Relaxed structures: I4/mmm In(110) on Pbcn AlTaO4(010)

2 cells of In(110) on 1 of AlTaO4(010), with [1-10] along [100]; the film is strained by +0.6% and −4.6% in the plane and +4.5% along its normal. The learned potential PET-MAD placed the film on the substrate, for up to three pairs of terminations. DFT then relaxed up to 6 Å on each side of the interface, with the rest of the substrate held and the rest of the film rigid, and the same atoms of each slab alone.

The slab of Pbcn AlTaO4(010) alone (8 Al, 32 O and 8 Ta atoms), relaxed in r2SCAN+rVV10:
48
Lattice="4.4625 0 0 0 4.7488 0 0 0 34.56" pbc="T T F"
O 3.284 2.503 6.588
O 1.181 4.622 6.587
Al 0 1.188 6.949
Ta 2.231 3.562 7.77
O 3.498 0.291 8.13
O 0.965 2.085 8.129
O 3.224 2.721 9.508
O 1.238 4.404 9.508
Ta 4.462 1.187 9.809
Al 2.231 3.561 10.876
O 3.275 0.355 11.016
O 1.19 2.018 11.014
O 3.27 2.737 12.294
O 1.193 4.386 12.294
Al 2.231 1.187 12.381
Ta 0 3.562 13.545
O 3.242 0.387 13.759
O 1.221 1.987 13.759
O 3.452 2.762 15.172
O 1.01 4.362 15.172
Ta 2.231 1.187 15.386
Al 0 3.562 16.55
O 3.424 0.363 16.637
O 1.039 2.011 16.637
O 3.424 2.737 17.923
O 1.039 4.386 17.923
Al 0 1.187 18.011
Ta 2.231 3.562 19.174
O 3.452 0.387 19.388
O 1.01 1.987 19.388
O 3.242 2.762 20.802
O 1.221 4.362 20.802
Ta 0 1.187 21.016
Al 2.231 3.562 22.179
O 3.27 0.363 22.267
O 1.193 2.011 22.267
O 3.272 2.728 23.538
O 1.189 4.394 23.538
Al 2.23 1.186 23.687
Ta 4.461 3.561 24.749
O 3.223 0.349 25.05
O 1.238 2.024 25.05
O 3.499 2.666 26.418
O 0.962 4.456 26.418
Ta 2.23 1.187 26.789
Al 4.462 3.561 27.604
O 3.284 0.125 27.965
O 1.177 2.248 27.965

The strained slab of I4/mmm In(110) alone (10 In atoms), relaxed in r2SCAN+rVV10:
10
Lattice="4.4625 0 0 0 4.7488 0 0 0 23.04" pbc="T T F"
In 2.352 1.321 6.714
In 0.12 3.696 6.714
In 0.119 1.319 9.129
In 2.35 3.693 9.129
In 2.351 1.319 11.519
In 0.12 3.694 11.519
In 0.12 1.314 13.911
In 2.351 3.688 13.911
In 2.353 1.319 16.326
In 0.121 3.694 16.326
